Relaxed structures from a DFT study of RhCp(CO) adsorbed on Rh(111)

They can include metastable forms and reference structures, such as a clean host or a free molecule. Learned potentials proposed many of the starting structures, and made any amorphous part.

A slab (C6H5ORh65), relaxed in rev-vdW-DF2 with the first 32 atoms held:
77
Lattice="10.7803 0 0 -5.3901 9.336 0 0 0 25" pbc="T T F"
Rh 0 1.556 6
Rh 2.695 1.556 6
Rh 5.39 1.556 6
Rh 8.085 1.556 6
Rh -1.347 3.89 6
Rh 1.347 3.89 6
Rh 4.043 3.89 6
Rh 6.738 3.89 6
Rh -2.695 6.224 6
Rh 0 6.224 6
Rh 2.695 6.224 6
Rh 5.39 6.224 6
Rh -4.043 8.558 6
Rh -1.348 8.558 6
Rh 1.348 8.558 6
Rh 4.043 8.558 6
Rh 1.347 0.778 8.2
Rh 4.043 0.778 8.2
Rh 6.738 0.778 8.2
Rh 9.433 0.778 8.2
Rh 0 3.112 8.2
Rh 2.695 3.112 8.2
Rh 5.39 3.112 8.2
Rh 8.085 3.112 8.2
Rh -1.347 5.446 8.2
Rh 1.347 5.446 8.2
Rh 4.043 5.446 8.2
Rh 6.738 5.446 8.2
Rh -2.695 7.78 8.2
Rh 0 7.78 8.2
Rh 2.695 7.78 8.2
Rh 5.39 7.78 8.2
Rh -0.001 0.004 10.366
Rh 2.691 0.022 10.394
Rh 5.375 0.005 10.361
Rh 8.078 0.002 10.362
Rh -1.348 2.335 10.37
Rh 1.36 2.326 10.392
Rh 4.04 2.338 10.363
Rh 6.722 2.335 10.371
Rh 0.001 4.663 10.364
Rh 2.687 4.66 10.362
Rh 5.379 4.659 10.376
Rh 8.071 4.665 10.371
Rh -4.048 7.011 10.368
Rh -1.356 7.012 10.365
Rh 1.341 7.004 10.367
Rh 4.036 7.003 10.364
Rh 5.43 1.519 12.542
Rh -0.027 1.556 12.535
Rh 8.082 1.556 12.532
Rh -1.359 3.896 12.534
Rh 1.311 3.918 12.532
Rh 6.735 3.896 12.545
Rh 4.018 3.951 12.54
Rh -2.702 6.226 12.531
Rh -0.011 6.228 12.53
Rh 2.684 6.236 12.532
Rh 5.381 6.233 12.534
Rh -4.063 8.55 12.532
Rh -1.347 8.53 12.533
Rh 1.343 8.556 12.533
Rh 4.033 8.56 12.531
Rh 2.688 1.561 12.73
Rh 4.344 2.52 14.637
C 2.544 1.467 14.655
H 6.82 4.064 15.238
O 1.881 1.068 15.546
C 5.998 3.54 15.726
H 6.787 1.439 15.919
H 4.453 5.158 15.988
C 5.989 2.154 16.108
C 4.754 4.125 16.145
C 4.75 1.888 16.755
C 3.986 3.107 16.777
H 4.421 0.926 17.139
H 2.982 3.219 17.178

A slab (C6H5ORh65), relaxed in rev-vdW-DF2 with the first 32 atoms held:
77
Lattice="10.7803 0 0 -5.3901 9.336 0 0 0 25" pbc="T T F"
Rh 0 1.556 6
Rh 2.695 1.556 6
Rh 5.39 1.556 6
Rh 8.085 1.556 6
Rh -1.347 3.89 6
Rh 1.347 3.89 6
Rh 4.043 3.89 6
Rh 6.738 3.89 6
Rh -2.695 6.224 6
Rh 0 6.224 6
Rh 2.695 6.224 6
Rh 5.39 6.224 6
Rh -4.043 8.558 6
Rh -1.348 8.558 6
Rh 1.348 8.558 6
Rh 4.043 8.558 6
Rh 1.347 0.778 8.2
Rh 4.043 0.778 8.2
Rh 6.738 0.778 8.2
Rh 9.433 0.778 8.2
Rh 0 3.112 8.2
Rh 2.695 3.112 8.2
Rh 5.39 3.112 8.2
Rh 8.085 3.112 8.2
Rh -1.347 5.446 8.2
Rh 1.347 5.446 8.2
Rh 4.043 5.446 8.2
Rh 6.738 5.446 8.2
Rh -2.695 7.78 8.2
Rh 0 7.78 8.2
Rh 2.695 7.78 8.2
Rh 5.39 7.78 8.2
Rh 4.051 7.011 10.341
Rh -0.004 0.009 10.36
Rh 2.692 0.004 10.372
Rh 8.071 0 10.366
Rh -1.354 2.346 10.382
Rh 4.032 2.34 10.368
Rh 6.729 2.334 10.363
Rh 1.34 2.352 10.384
Rh -2.693 4.663 10.38
Rh 0.001 4.676 10.374
Rh 2.684 4.68 10.363
Rh 5.379 4.666 10.367
Rh -4.04 7.003 10.359
Rh -1.341 6.994 10.38
Rh 1.351 6.995 10.363
Rh -0.004 9.333 10.369
Rh -0.01 1.532 12.523
Rh 8.059 1.532 12.526
Rh 2.684 1.556 12.539
Rh 5.373 1.554 12.532
Rh 6.695 3.888 12.526
Rh -2.733 6.242 12.526
Rh 2.724 6.246 12.496
Rh 5.377 6.233 12.518
Rh -4.055 8.561 12.53
Rh -1.359 8.559 12.539
Rh 4.035 8.555 12.52
Rh -1.429 3.853 12.566
Rh 4.03 3.886 12.552
Rh 1.327 8.559 12.552
Rh 1.355 3.876 12.664
Rh -0.023 6.246 12.658
C 0.07 4.728 14.124
O -0.895 4.176 14.679
Rh 1.692 5.664 14.703
H 4.098 7.288 15.473
C 3.292 6.71 15.92
H 4.148 4.635 15.999
C 3.315 5.307 16.191
H 1.664 8.237 16.177
C 2.003 7.21 16.287
C 2.047 4.945 16.767
C 1.241 6.12 16.829
H 1.754 3.947 17.082
H 0.219 6.177 17.194

A slab (C6H5ORh65), relaxed in rev-vdW-DF2 with the first 32 atoms held:
77
Lattice="10.7803 0 0 -5.3901 9.336 0 0 0 25" pbc="T T F"
Rh 0 1.556 6
Rh 2.695 1.556 6
Rh 5.39 1.556 6
Rh 8.085 1.556 6
Rh -1.347 3.89 6
Rh 1.347 3.89 6
Rh 4.043 3.89 6
Rh 6.738 3.89 6
Rh -2.695 6.224 6
Rh 0 6.224 6
Rh 2.695 6.224 6
Rh 5.39 6.224 6
Rh -4.043 8.558 6
Rh -1.348 8.558 6
Rh 1.348 8.558 6
Rh 4.043 8.558 6
Rh 1.347 0.778 8.2
Rh 4.043 0.778 8.2
Rh 6.738 0.778 8.2
Rh 9.433 0.778 8.2
Rh 0 3.112 8.2
Rh 2.695 3.112 8.2
Rh 5.39 3.112 8.2
Rh 8.085 3.112 8.2
Rh -1.347 5.446 8.2
Rh 1.347 5.446 8.2
Rh 4.043 5.446 8.2
Rh 6.738 5.446 8.2
Rh -2.695 7.78 8.2
Rh 0 7.78 8.2
Rh 2.695 7.78 8.2
Rh 5.39 7.78 8.2
Rh -1.339 2.343 10.341
Rh 5.391 0.008 10.374
Rh 8.075 0.012 10.363
Rh 1.35 2.334 10.359
Rh 4.049 2.326 10.38
Rh 6.741 2.327 10.363
Rh -0.004 4.677 10.36
Rh 2.692 4.672 10.372
Rh 5.387 4.665 10.369
Rh 8.071 4.668 10.365
Rh -1.354 7.014 10.382
Rh 1.34 7.019 10.383
Rh 4.032 7.008 10.368
Rh 6.729 7.002 10.363
Rh -2.693 9.331 10.38
Rh 5.379 9.333 10.367
Rh -0.014 1.565 12.518
Rh 2.657 1.574 12.526
Rh 8.114 1.578 12.495
Rh -1.355 3.887 12.52
Rh 1.336 3.893 12.529
Rh 4.031 3.891 12.538
Rh -2.721 6.199 12.526
Rh -0.01 6.2 12.523
Rh 2.684 6.224 12.538
Rh 5.373 6.222 12.532
Rh -4.085 8.556 12.526
Rh 6.717 3.891 12.552
Rh -1.429 8.52 12.566
Rh 4.03 8.554 12.552
Rh 5.367 1.578 12.657
Rh 1.355 8.545 12.664
C 5.459 0.064 14.125
Rh 7.083 0.997 14.703
O -0.896 8.847 14.679
H -1.302 2.641 15.466
C 8.679 2.055 15.914
H 4.164 9.323 15.987
C 8.716 0.652 16.183
H 7.038 3.567 16.182
C 7.387 2.543 16.289
C 7.454 0.277 16.765
C 6.637 1.446 16.833
H 1.781 8.612 17.08
H 5.616 1.494 17.203

A slab (C6H5ORh65), relaxed in rev-vdW-DF2 with the first 32 atoms held:
77
Lattice="10.7803 0 0 -5.3901 9.336 0 0 0 25" pbc="T T F"
Rh 0 1.556 6
Rh 2.695 1.556 6
Rh 5.39 1.556 6
Rh 8.085 1.556 6
Rh -1.347 3.89 6
Rh 1.347 3.89 6
Rh 4.043 3.89 6
Rh 6.738 3.89 6
Rh -2.695 6.224 6
Rh 0 6.224 6
Rh 2.695 6.224 6
Rh 5.39 6.224 6
Rh -4.043 8.558 6
Rh -1.348 8.558 6
Rh 1.348 8.558 6
Rh 4.043 8.558 6
Rh 1.347 0.778 8.2
Rh 4.043 0.778 8.2
Rh 6.738 0.778 8.2
Rh 9.433 0.778 8.2
Rh 0 3.112 8.2
Rh 2.695 3.112 8.2
Rh 5.39 3.112 8.2
Rh 8.085 3.112 8.2
Rh -1.347 5.446 8.2
Rh 1.347 5.446 8.2
Rh 4.043 5.446 8.2
Rh 6.738 5.446 8.2
Rh -2.695 7.78 8.2
Rh 0 7.78 8.2
Rh 2.695 7.78 8.2
Rh 5.39 7.78 8.2
Rh -0.003 0.005 10.366
Rh 8.081 0.008 10.356
Rh 1.342 2.334 10.366
Rh 4.037 2.333 10.367
Rh 6.725 2.333 10.368
Rh 9.424 2.339 10.364
Rh -2.701 4.68 10.368
Rh -0.009 4.668 10.356
Rh 2.686 4.676 10.367
Rh 5.382 4.673 10.365
Rh -4.045 7.008 10.367
Rh -1.347 7.008 10.378
Rh 1.332 7.011 10.369
Rh 4.031 7.006 10.367
Rh -2.685 9.33 10.399
Rh -0.005 9.333 10.378
Rh -0.02 1.567 12.534
Rh 2.667 1.591 12.533
Rh 5.378 1.591 12.535
Rh 8.07 1.559 12.527
Rh -1.358 3.902 12.527
Rh 1.325 3.907 12.526
Rh 4.03 3.901 12.532
Rh 6.727 3.896 12.533
Rh -2.731 6.219 12.536
Rh 2.693 6.225 12.543
Rh 5.374 6.229 12.532
Rh -4.086 8.565 12.533
Rh 4.017 8.569 12.527
Rh -0.011 6.216 12.558
Rh 1.349 8.572 12.558
Rh -1.385 8.581 12.726
Rh 0.187 7.672 14.682
C -1.586 8.728 14.651
H 2.625 6.095 15.314
O -2.278 9.155 15.507
C 1.818 6.642 15.801
H 2.643 8.731 15.947
H 0.24 5.061 16.086
C 0.561 6.09 16.225
C 1.834 8.035 16.151
C -0.189 7.136 16.834
C 0.597 8.339 16.79
H -1.197 7.053 17.232
H 0.286 9.315 17.152

A slab (C6H5ORh65), relaxed in rev-vdW-DF2 with the first 32 atoms held:
77
Lattice="10.7803 0 0 -5.3901 9.336 0 0 0 25" pbc="T T F"
Rh 0 1.556 6
Rh 2.695 1.556 6
Rh 5.39 1.556 6
Rh 8.085 1.556 6
Rh -1.347 3.89 6
Rh 1.347 3.89 6
Rh 4.043 3.89 6
Rh 6.738 3.89 6
Rh -2.695 6.224 6
Rh 0 6.224 6
Rh 2.695 6.224 6
Rh 5.39 6.224 6
Rh -4.043 8.558 6
Rh -1.348 8.558 6
Rh 1.348 8.558 6
Rh 4.043 8.558 6
Rh 1.347 0.778 8.2
Rh 4.043 0.778 8.2
Rh 6.738 0.778 8.2
Rh 9.433 0.778 8.2
Rh 0 3.112 8.2
Rh 2.695 3.112 8.2
Rh 5.39 3.112 8.2
Rh 8.085 3.112 8.2
Rh -1.347 5.446 8.2
Rh 1.347 5.446 8.2
Rh 4.043 5.446 8.2
Rh 6.738 5.446 8.2
Rh -2.695 7.78 8.2
Rh 0 7.78 8.2
Rh 2.695 7.78 8.2
Rh 5.39 7.78 8.2
Rh 2.702 0.005 10.368
Rh 5.388 0.021 10.389
Rh 8.078 0.004 10.364
Rh 10.778 0.002 10.363
Rh 1.355 2.335 10.37
Rh 4.033 2.339 10.364
Rh 6.718 2.325 10.391
Rh 9.424 2.335 10.371
Rh 0.007 4.664 10.368
Rh 2.698 4.661 10.371
Rh 5.389 4.659 10.369
Rh 8.076 4.664 10.365
Rh -1.349 7.012 10.365
Rh 1.343 7.009 10.371
Rh 4.04 7.003 10.363
Rh 6.733 7.005 10.364
Rh 2.646 1.526 12.546
Rh -0.01 1.555 12.532
Rh 8.101 1.557 12.535
Rh -1.353 3.895 12.534
Rh 1.329 3.901 12.538
Rh 4.045 3.946 12.545
Rh 6.756 3.912 12.532
Rh -2.698 6.226 12.531
Rh -0.007 6.226 12.534
Rh 2.692 6.232 12.532
Rh 5.386 6.233 12.533
Rh -1.358 8.53 12.53
Rh 1.355 8.543 12.535
Rh -4.053 8.557 12.533
Rh 4.04 8.559 12.531
Rh 5.394 1.554 12.728
C 5.531 1.406 14.65
Rh 3.757 2.497 14.645
H 1.329 4.099 15.255
O 6.183 0.973 15.533
C 2.13 3.545 15.743
H 1.282 1.465 15.897
H 3.719 5.115 16.039
C 2.097 2.154 16.102
C 3.388 4.089 16.178
C 3.325 1.842 16.752
C 4.124 3.038 16.796
H 3.625 0.865 17.122
H 5.128 3.114 17.203

A slab (C6H5ORh65), relaxed in rev-vdW-DF2 with the first 32 atoms held:
77
Lattice="10.7803 0 0 -5.3901 9.336 0 0 0 25" pbc="T T F"
Rh 0 1.556 6
Rh 2.695 1.556 6
Rh 5.39 1.556 6
Rh 8.085 1.556 6
Rh -1.347 3.89 6
Rh 1.347 3.89 6
Rh 4.043 3.89 6
Rh 6.738 3.89 6
Rh -2.695 6.224 6
Rh 0 6.224 6
Rh 2.695 6.224 6
Rh 5.39 6.224 6
Rh -4.043 8.558 6
Rh -1.348 8.558 6
Rh 1.348 8.558 6
Rh 4.043 8.558 6
Rh 1.347 0.778 8.2
Rh 4.043 0.778 8.2
Rh 6.738 0.778 8.2
Rh 9.433 0.778 8.2
Rh 0 3.112 8.2
Rh 2.695 3.112 8.2
Rh 5.39 3.112 8.2
Rh 8.085 3.112 8.2
Rh -1.347 5.446 8.2
Rh 1.347 5.446 8.2
Rh 4.043 5.446 8.2
Rh 6.738 5.446 8.2
Rh -2.695 7.78 8.2
Rh 0 7.78 8.2
Rh 2.695 7.78 8.2
Rh 5.39 7.78 8.2
Rh 8.095 0.02 10.404
Rh 1.338 2.328 10.358
Rh 4.045 2.334 10.361
Rh 6.736 2.345 10.363
Rh 9.424 2.337 10.37
Rh -2.704 4.686 10.372
Rh -0.017 4.664 10.366
Rh 2.696 4.669 10.355
Rh 5.399 4.684 10.391
Rh -1.379 6.989 10.394
Rh 1.342 7.004 10.363
Rh 4.051 7 10.376
Rh 6.732 7 10.387
Rh -2.706 9.322 10.37
Rh -0.013 9.329 10.366
Rh 5.391 9.326 10.372
Rh 5.363 1.537 12.532
Rh 0.02 1.561 12.524
Rh 2.693 1.564 12.521
Rh -1.295 3.898 12.533
Rh 1.353 3.887 12.522
Rh 4.017 3.882 12.52
Rh 6.69 3.862 12.498
Rh 0.012 6.205 12.531
Rh 2.67 6.211 12.522
Rh 1.327 8.541 12.526
Rh 4.014 8.546 12.522
Rh -1.33 8.56 12.517
Rh -4.043 8.575 12.578
Rh 8.088 1.526 12.71
Rh 5.367 6.207 12.717
Rh -2.685 6.199 12.787
Rh 8.057 3.425 14.567
C -4.082 8.105 14.628
C 8.275 1.478 14.675
C -2.917 7.201 14.718
C 5.497 7.252 14.693
C 7.385 5.836 14.833
C 5.901 5.877 14.792
H 4.53 7.632 15.03
H -1.959 7.536 15.118
H -4.068 9.071 15.145
H 5.285 5.082 15.215
O 8.471 0.736 15.581
H -2.847 5.173 15.557
